Relaxed structures from a DFT study of Te on Si's site at the 30° Shockley partial in Si (Fd-3m)

They can include metastable forms and reference structures, such as a clean host or a free molecule. Learned potentials proposed many of the starting structures, and made any amorphous part.

The defect in the perfect supercell (Si575Te, charge +2), relaxed in r2SCAN:
576
Lattice="20.0042 -18.8602 0 20.0042 18.8602 0 0 0 15.3993" pbc="T T T"
Si 20.005 -16.5 0.001
Si 22.229 -15.717 0.001
Si 15.559 -13.353 0
Si 22.223 -13.36 0.001
Si 17.783 -12.571 0
Si 24.447 -12.578 0.001
Si 11.115 -10.213 0
Si 17.78 -10.214 0
Si 24.439 -10.221 0.001
Si 13.337 -9.428 0
Si 20.003 -9.429 0
Si 26.663 -9.438 0.007
Si 13.336 -7.071 0
Si 19.999 -7.073 0
Si 26.636 -7.081 0.006
Si 8.893 -6.286 0
Si 15.558 -6.286 0
Si 22.221 -6.285 0.001
Si 28.853 -6.269 0.049
Si 8.892 -3.929 0
Si 15.558 -3.93 0
Si 22.221 -3.929 0
Si 35.575 -3.913 0.019
Si 4.45 -3.143 0
Si 11.115 -3.145 0
Si 17.78 -3.144 0
Si 24.442 -3.139 0.002
Si 31.088 -3.106 0.05
Si 4.447 -0.786 0
Si 11.114 -0.788 0
Si 17.782 -0.788 0
Si 24.445 -0.782 0
Si 37.792 -0.778 0.003
Si 31.114 -0.746 0.007
Si 0.007 0.004 0.001
Si 6.67 -0.002 0
Si 13.337 -0.004 0
Si 20.003 -0.001 0
Si 26.666 0.007 0.002
Si 33.345 0.014 0.007
Si 6.667 2.355 0.001
Si 13.338 2.353 0
Si 20.006 2.356 0
Si 26.671 2.364 0.001
Si 33.342 2.372 0.002
Si 8.891 3.136 0.001
Si 15.561 3.135 0
Si 22.227 3.143 0
Si 28.892 3.151 0.001
Si 35.567 3.151 0.002
Si 8.886 5.493 0.003
Si 15.566 5.492 0.002
Si 22.231 5.5 0
Si 28.896 5.507 0
Si 11.113 6.269 0.002
Si 17.788 6.278 0.001
Si 24.452 6.288 0
Si 31.118 6.291 0
Si 11.104 8.628 0.019
Si 17.796 8.635 0.004
Si 24.454 8.644 0
Si 13.344 9.362 0.009
Si 20.015 9.428 0.001
Si 26.675 9.432 0
Si 20.015 11.784 0.002
Si 26.675 11.788 0
Si 15.626 12.591 0.009
Si 22.236 12.575 0
Si 22.232 14.932 0.001
Si 17.798 15.725 0.001
Si 13.466 11.696 0.218
Si 18.896 -15.713 1.926
Si 18.892 -13.357 1.925
Si 25.557 -13.363 1.926
Si 14.449 -12.569 1.926
Si 21.115 -12.573 1.926
Si 14.447 -10.213 1.925
Si 21.111 -10.217 1.925
Si 27.773 -10.225 1.93
Si 10.004 -9.428 1.925
Si 16.67 -9.428 1.925
Si 23.333 -9.431 1.927
Si 10.003 -7.071 1.925
Si 16.668 -7.072 1.925
Si 23.326 -7.075 1.927
Si 29.997 -7.091 1.94
Si 12.226 -6.286 1.925
Si 18.89 -6.286 1.925
Si 25.545 -6.283 1.936
Si 5.559 -3.929 1.925
Si 12.225 -3.93 1.925
Si 18.891 -3.93 1.925
Si 25.552 -3.926 1.926
Si 32.244 -3.912 1.94
Si 7.782 -3.144 1.925
Si 14.447 -3.145 1.925
Si 21.112 -3.142 1.926
Si 27.773 -3.135 1.934
Si 34.463 -3.127 1.938
Si 1.116 -0.783 1.926
Si 7.78 -0.787 1.925
Si 14.448 -0.788 1.925
Si 21.114 -0.786 1.925
Si 27.779 -0.777 1.926
Si 34.458 -0.771 1.93
Si 3.338 0.001 1.925
Si 10.003 -0.004 1.925
Si 16.671 -0.003 1.925
Si 23.335 0.002 1.926
Si 29.998 0.017 1.937
Si 36.682 0.008 1.927
Si 3.334 2.357 1.925
Si 10.002 2.353 1.926
Si 16.673 2.353 1.925
Si 23.339 2.359 1.925
Si 30.006 2.372 1.927
Si 36.677 2.365 1.926
Si 5.557 3.14 1.926
Si 12.225 3.135 1.925
Si 18.895 3.139 1.925
Si 25.56 3.146 1.926
Si 32.23 3.151 1.927
Si 12.226 5.492 1.929
Si 18.899 5.496 1.927
Si 25.563 5.503 1.925
Si 32.23 5.508 1.925
Si 7.776 6.278 1.927
Si 14.452 6.265 1.93
Si 21.12 6.285 1.925
Si 27.784 6.29 1.925
Si 14.467 8.621 1.949
Si 21.123 8.641 1.926
Si 27.786 8.647 1.925
Si 9.992 9.416 1.938
Si 16.684 9.421 1.927
Si 23.344 9.43 1.925
Si 16.699 11.778 1.949
Si 23.344 11.787 1.925
Si 18.915 12.577 1.929
Si 25.566 12.574 1.925
Si 18.902 14.934 1.929
Si 21.124 15.72 1.925
Si 32.206 -6.269 1.981
Si 11.114 -10.212 3.85
Si 17.78 -10.214 3.85
Si 13.337 -9.428 3.85
Si 13.336 -7.071 3.85
Si 8.893 -6.286 3.85
Si 15.558 -6.286 3.85
Si 8.892 -3.929 3.85
Si 15.558 -3.93 3.85
Si 22.223 -3.929 3.85
Si 4.45 -3.143 3.85
Si 11.114 -3.145 3.85
Si 17.78 -3.144 3.85
Si 11.114 -0.788 3.85
Si 17.782 -0.788 3.85
Si 6.67 -0.002 3.85
Si 13.337 -0.004 3.85
Si 20.003 -0.001 3.85
Si 20.006 2.356 3.85
Si 22.227 3.143 3.85
Si 22.231 5.5 3.85
Si 24.452 6.288 3.85
Si 24.454 8.644 3.85
Si 26.675 9.432 3.85
Si 26.676 11.789 3.85
Si 20.006 -16.5 3.85
Si 22.229 -15.716 3.85
Si 15.559 -13.355 3.85
Si 22.225 -13.36 3.85
Si 17.782 -12.571 3.85
Si 24.447 -12.576 3.851
Si 24.443 -10.219 3.851
Si 20.002 -9.43 3.85
Si 26.665 -9.433 3.853
Si 19.999 -7.073 3.851
Si 26.664 -7.077 3.852
Si 22.22 -6.285 3.852
Si 28.884 -6.283 3.858
Si 28.892 -3.926 3.852
Si 35.574 -3.925 3.857
Si 24.444 -3.14 3.852
Si 31.111 -3.133 3.858
Si 4.448 -0.786 3.85
Si 24.447 -0.783 3.85
Si 31.12 -0.775 3.852
Si 37.791 -0.78 3.851
Si 0.006 0.003 3.85
Si 26.668 0.005 3.852
Si 33.342 0.01 3.853
Si 6.668 2.355 3.85
Si 13.338 2.353 3.85
Si 26.672 2.362 3.85
Si 33.342 2.366 3.851
Si 8.89 3.138 3.85
Si 15.561 3.134 3.851
Si 35.565 3.149 3.851
Si 28.893 3.151 3.853
Si 8.889 5.495 3.852
Si 15.567 5.49 3.855
Si 28.896 5.507 3.851
Si 11.112 6.277 3.852
Si 17.787 6.28 3.851
Si 31.118 6.291 3.85
Si 11.114 8.633 3.857
Si 17.792 8.637 3.854
Si 13.335 9.42 3.856
Si 20.013 9.428 3.851
Si 13.352 11.777 3.874
Si 20.017 11.785 3.855
Si 15.569 12.579 3.856
Si 22.237 12.575 3.851
Si 22.233 14.932 3.85
Si 17.791 15.723 3.852
Si 18.895 -15.714 5.775
Si 18.892 -13.357 5.775
Si 25.558 -13.363 5.775
Si 14.448 -12.57 5.775
Si 21.115 -12.573 5.775
Si 14.447 -10.213 5.775
Si 21.112 -10.216 5.775
Si 27.779 -10.222 5.775
Si 10.004 -9.428 5.775
Si 16.669 -9.429 5.775
Si 23.334 -9.431 5.775
Si 10.003 -7.071 5.775
Si 16.668 -7.072 5.775
Si 23.333 -7.074 5.775
Si 30.004 -7.079 5.775
Si 12.225 -6.286 5.775
Si 18.889 -6.286 5.775
Si 25.554 -6.285 5.775
Si 32.221 -6.28 5.775
Si 5.56 -3.929 5.775
Si 12.225 -3.93 5.775
Si 18.891 -3.929 5.775
Si 25.557 -3.928 5.775
Si 32.235 -3.923 5.775
Si 7.782 -3.144 5.775
Si 14.447 -3.145 5.775
Si 21.113 -3.142 5.775
Si 27.777 -3.138 5.775
Si 34.455 -3.135 5.775
Si 1.115 -0.784 5.775
Si 7.781 -0.787 5.775
Si 14.448 -0.788 5.775
Si 21.114 -0.786 5.775
Si 27.782 -0.781 5.775
Si 34.457 -0.778 5.775
Si 3.338 0.001 5.775
Si 10.003 -0.003 5.775
Si 16.671 -0.005 5.775
Si 23.335 0.002 5.775
Si 30.003 0.007 5.775
Si 36.679 0.006 5.775
Si 3.334 2.357 5.775
Si 10.002 2.353 5.775
Si 16.674 2.351 5.775
Si 23.339 2.359 5.775
Si 30.007 2.365 5.775
Si 36.677 2.363 5.775
Si 5.557 3.141 5.775
Si 12.225 3.136 5.775
Si 18.895 3.139 5.775
Si 25.56 3.146 5.775
Si 32.229 3.15 5.775
Si 12.227 5.493 5.775
Si 18.899 5.496 5.775
Si 25.563 5.503 5.775
Si 32.23 5.507 5.775
Si 7.777 6.281 5.775
Si 14.449 6.277 5.775
Si 21.12 6.285 5.775
Si 27.784 6.291 5.775
Si 14.456 8.634 5.775
Si 21.123 8.641 5.775
Si 27.786 8.648 5.775
Si 9.996 9.425 5.775
Si 16.676 9.427 5.775
Si 23.344 9.43 5.775
Si 16.683 11.784 5.775
Si 23.346 11.787 5.775
Si 18.903 12.576 5.775
Si 25.567 12.575 5.775
Si 18.902 14.933 5.775
Si 21.123 15.72 5.775
Si 20.006 -16.5 7.699
Si 22.229 -15.716 7.699
Si 15.559 -13.355 7.699
Si 22.225 -13.36 7.699
Si 17.782 -12.571 7.699
Si 24.447 -12.576 7.699
Si 11.114 -10.212 7.7
Si 17.78 -10.214 7.699
Si 24.443 -10.219 7.699
Si 13.337 -9.428 7.7
Si 20.002 -9.43 7.699
Si 26.665 -9.433 7.696
Si 13.336 -7.071 7.7
Si 19.999 -7.073 7.699
Si 26.664 -7.077 7.697
Si 8.893 -6.286 7.7
Si 15.558 -6.286 7.7
Si 22.22 -6.285 7.697
Si 28.884 -6.283 7.691
Si 8.892 -3.929 7.7
Si 15.558 -3.93 7.7
Si 22.223 -3.929 7.699
Si 28.892 -3.926 7.698
Si 35.574 -3.925 7.692
Si 4.45 -3.143 7.7
Si 11.114 -3.145 7.7
Si 17.78 -3.144 7.7
Si 24.444 -3.14 7.697
Si 31.111 -3.133 7.691
Si 4.448 -0.786 7.699
Si 11.114 -0.788 7.699
Si 17.782 -0.788 7.7
Si 24.447 -0.783 7.699
Si 31.12 -0.775 7.697
Si 37.791 -0.78 7.698
Si 0.006 0.003 7.699
Si 6.67 -0.002 7.7
Si 13.337 -0.004 7.7
Si 20.003 -0.001 7.7
Si 26.668 0.005 7.697
Si 33.342 0.01 7.696
Si 6.668 2.355 7.699
Si 13.338 2.353 7.699
Si 20.006 2.356 7.7
Si 26.672 2.362 7.699
Si 33.342 2.366 7.699
Si 8.89 3.138 7.699
Si 15.561 3.134 7.699
Si 22.227 3.143 7.7
Si 35.565 3.149 7.699
Si 28.893 3.151 7.697
Si 8.889 5.495 7.698
Si 15.567 5.49 7.695
Si 22.231 5.5 7.7
Si 28.896 5.507 7.699
Si 11.112 6.277 7.697
Si 17.787 6.28 7.699
Si 24.452 6.288 7.7
Si 31.118 6.291 7.699
Si 11.114 8.633 7.692
Si 17.793 8.637 7.695
Si 24.454 8.644 7.7
Si 13.335 9.42 7.693
Si 20.013 9.428 7.699
Si 26.675 9.432 7.7
Si 13.352 11.777 7.676
Si 20.017 11.785 7.695
Si 26.676 11.789 7.7
Si 15.569 12.579 7.693
Si 22.237 12.575 7.699
Si 22.233 14.932 7.699
Si 17.791 15.723 7.697
Si 18.896 -15.713 9.624
Si 18.892 -13.357 9.624
Si 25.557 -13.363 9.623
Si 14.449 -12.569 9.624
Si 21.115 -12.573 9.624
Si 14.447 -10.213 9.624
Si 21.111 -10.217 9.624
Si 27.773 -10.225 9.62
Si 10.004 -9.428 9.625
Si 16.67 -9.428 9.624
Si 23.333 -9.431 9.622
Si 10.003 -7.071 9.625
Si 16.668 -7.072 9.624
Si 23.326 -7.075 9.623
Si 29.997 -7.091 9.609
Si 12.226 -6.286 9.625
Si 18.89 -6.286 9.624
Si 25.544 -6.283 9.613
Si 32.206 -6.269 9.569
Si 5.56 -3.929 9.625
Si 12.225 -3.93 9.625
Si 18.891 -3.93 9.624
Si 25.552 -3.926 9.623
Si 32.243 -3.912 9.609
Si 7.782 -3.144 9.625
Si 14.447 -3.145 9.625
Si 21.112 -3.142 9.624
Si 27.773 -3.135 9.615
Si 34.462 -3.127 9.611
Si 1.116 -0.783 9.623
Si 7.78 -0.787 9.624
Si 14.448 -0.788 9.624
Si 21.114 -0.786 9.624
Si 27.779 -0.777 9.624
Si 34.458 -0.771 9.62
Si 3.338 0.001 9.624
Si 10.003 -0.004 9.624
Si 16.671 -0.003 9.625
Si 23.335 0.002 9.624
Si 29.998 0.017 9.613
Si 36.682 0.008 9.622
Si 3.334 2.357 9.624
Si 10.002 2.353 9.623
Si 16.673 2.353 9.624
Si 23.339 2.359 9.624
Si 30.006 2.372 9.623
Si 36.677 2.365 9.623
Si 5.557 3.14 9.624
Si 12.225 3.135 9.624
Si 18.895 3.139 9.624
Si 25.56 3.146 9.624
Si 32.23 3.151 9.622
Si 12.226 5.492 9.62
Si 18.899 5.496 9.623
Si 25.563 5.503 9.624
Si 32.23 5.508 9.624
Si 7.776 6.278 9.622
Si 14.452 6.265 9.62
Si 21.12 6.285 9.624
Si 27.784 6.29 9.624
Si 14.467 8.621 9.601
Si 21.123 8.641 9.623
Si 27.786 8.647 9.624
Si 9.992 9.416 9.611
Si 16.684 9.421 9.622
Si 23.344 9.43 9.624
Si 16.699 11.778 9.601
Si 23.344 11.787 9.624
Si 18.916 12.577 9.62
Si 25.566 12.574 9.625
Si 18.902 14.934 9.62
Si 21.124 15.72 9.624
Si 13.466 11.696 11.332
Si 20.005 -16.5 11.549
Si 22.229 -15.717 11.549
Si 15.559 -13.353 11.549
Si 22.223 -13.36 11.549
Si 17.783 -12.571 11.549
Si 24.447 -12.578 11.548
Si 11.115 -10.213 11.549
Si 17.78 -10.214 11.549
Si 24.439 -10.221 11.548
Si 13.337 -9.428 11.549
Si 20.003 -9.429 11.549
Si 26.663 -9.438 11.543
Si 13.336 -7.071 11.549
Si 19.999 -7.073 11.549
Si 26.636 -7.081 11.543
Si 8.893 -6.286 11.55
Si 15.558 -6.286 11.549
Si 22.221 -6.285 11.548
Si 28.853 -6.269 11.5
Si 8.892 -3.929 11.549
Si 15.558 -3.93 11.549
Si 22.221 -3.929 11.549
Si 35.575 -3.913 11.531
Si 4.45 -3.143 11.55
Si 11.115 -3.145 11.55
Si 17.78 -3.144 11.549
Si 24.442 -3.139 11.547
Si 31.088 -3.106 11.5
Si 4.447 -0.786 11.549
Si 11.114 -0.788 11.549
Si 17.782 -0.788 11.549
Si 24.445 -0.782 11.549
Si 37.792 -0.778 11.547
Si 31.114 -0.746 11.543
Si 0.007 0.003 11.549
Si 6.67 -0.002 11.549
Si 13.337 -0.004 11.549
Si 20.003 -0.001 11.549
Si 26.666 0.007 11.547
Si 33.346 0.014 11.543
Si 6.667 2.355 11.549
Si 13.338 2.353 11.549
Si 20.006 2.356 11.549
Si 26.671 2.364 11.549
Si 33.342 2.372 11.548
Si 8.891 3.136 11.549
Si 15.561 3.135 11.55
Si 22.227 3.143 11.549
Si 28.892 3.151 11.549
Si 35.567 3.151 11.548
Si 8.886 5.493 11.547
Si 15.566 5.492 11.548
Si 22.231 5.5 11.549
Si 28.896 5.507 11.549
Si 11.113 6.269 11.548
Si 17.788 6.278 11.549
Si 24.452 6.288 11.549
Si 31.118 6.291 11.549
Si 11.104 8.628 11.531
Si 17.796 8.635 11.545
Si 24.454 8.644 11.549
Si 13.344 9.362 11.54
Si 20.015 9.428 11.549
Si 26.675 9.432 11.549
Si 20.015 11.784 11.548
Si 26.675 11.788 11.549
Si 15.626 12.591 11.54
Si 22.236 12.575 11.55
Si 22.232 14.932 11.549
Si 17.798 15.725 11.548
Si 28.874 -3.913 11.552
Si 18.898 -15.711 13.474
Si 18.893 -13.355 13.474
Si 25.551 -13.367 13.474
Si 14.448 -12.57 13.474
Si 21.116 -12.573 13.474
Si 14.447 -10.213 13.474
Si 21.112 -10.216 13.474
Si 27.753 -10.237 13.474
Si 10.004 -9.428 13.474
Si 16.67 -9.429 13.474
Si 23.334 -9.431 13.474
Si 29.753 -7.163 13.474
Si 10.003 -7.071 13.474
Si 16.668 -7.072 13.474
Si 23.327 -7.074 13.474
Si 12.226 -6.286 13.474
Si 18.89 -6.286 13.474
Si 25.547 -6.282 13.474
Te 32.231 -6.285 13.474
Si 5.56 -3.929 13.474
Si 12.225 -3.93 13.474
Si 18.89 -3.93 13.474
Si 25.547 -3.925 13.474
Si 32.23 -3.657 13.475
Si 7.782 -3.144 13.474
Si 14.448 -3.145 13.474
Si 21.112 -3.142 13.474
Si 27.764 -3.129 13.474
Si 34.512 -3.107 13.474
Si 1.114 -0.784 13.474
Si 7.78 -0.787 13.474
Si 14.448 -0.788 13.474
Si 21.114 -0.786 13.474
Si 27.777 -0.772 13.474
Si 34.462 -0.747 13.474
Si 3.337 -0.001 13.474
Si 10.003 -0.004 13.474
Si 16.671 -0.004 13.474
Si 23.335 0.002 13.474
Si 29.998 0.014 13.474
Si 36.692 0.015 13.474
Si 3.332 2.356 13.474
Si 10.002 2.353 13.474
Si 16.673 2.353 13.474
Si 23.338 2.359 13.474
Si 30.005 2.371 13.474
Si 36.678 2.371 13.474
Si 5.556 3.137 13.474
Si 12.225 3.135 13.474
Si 18.895 3.139 13.474
Si 25.559 3.147 13.475
Si 32.23 3.151 13.475
Si 12.226 5.493 13.474
Si 18.899 5.496 13.475
Si 25.563 5.504 13.474
Si 32.23 5.508 13.474
Si 7.772 6.267 13.474
Si 14.451 6.269 13.475
Si 21.12 6.284 13.474
Si 27.784 6.29 13.474
Si 14.473 8.628 13.474
Si 21.123 8.641 13.474
Si 27.786 8.647 13.474
Si 9.99 9.363 13.474
Si 16.691 9.416 13.474
Si 23.344 9.43 13.474
Si 16.694 11.77 13.474
Si 23.345 11.787 13.474
Si 18.911 12.577 13.474
Si 25.566 12.574 13.474
Si 18.901 14.933 13.474
Si 21.124 15.719 13.475
Si 28.874 -3.913 15.397
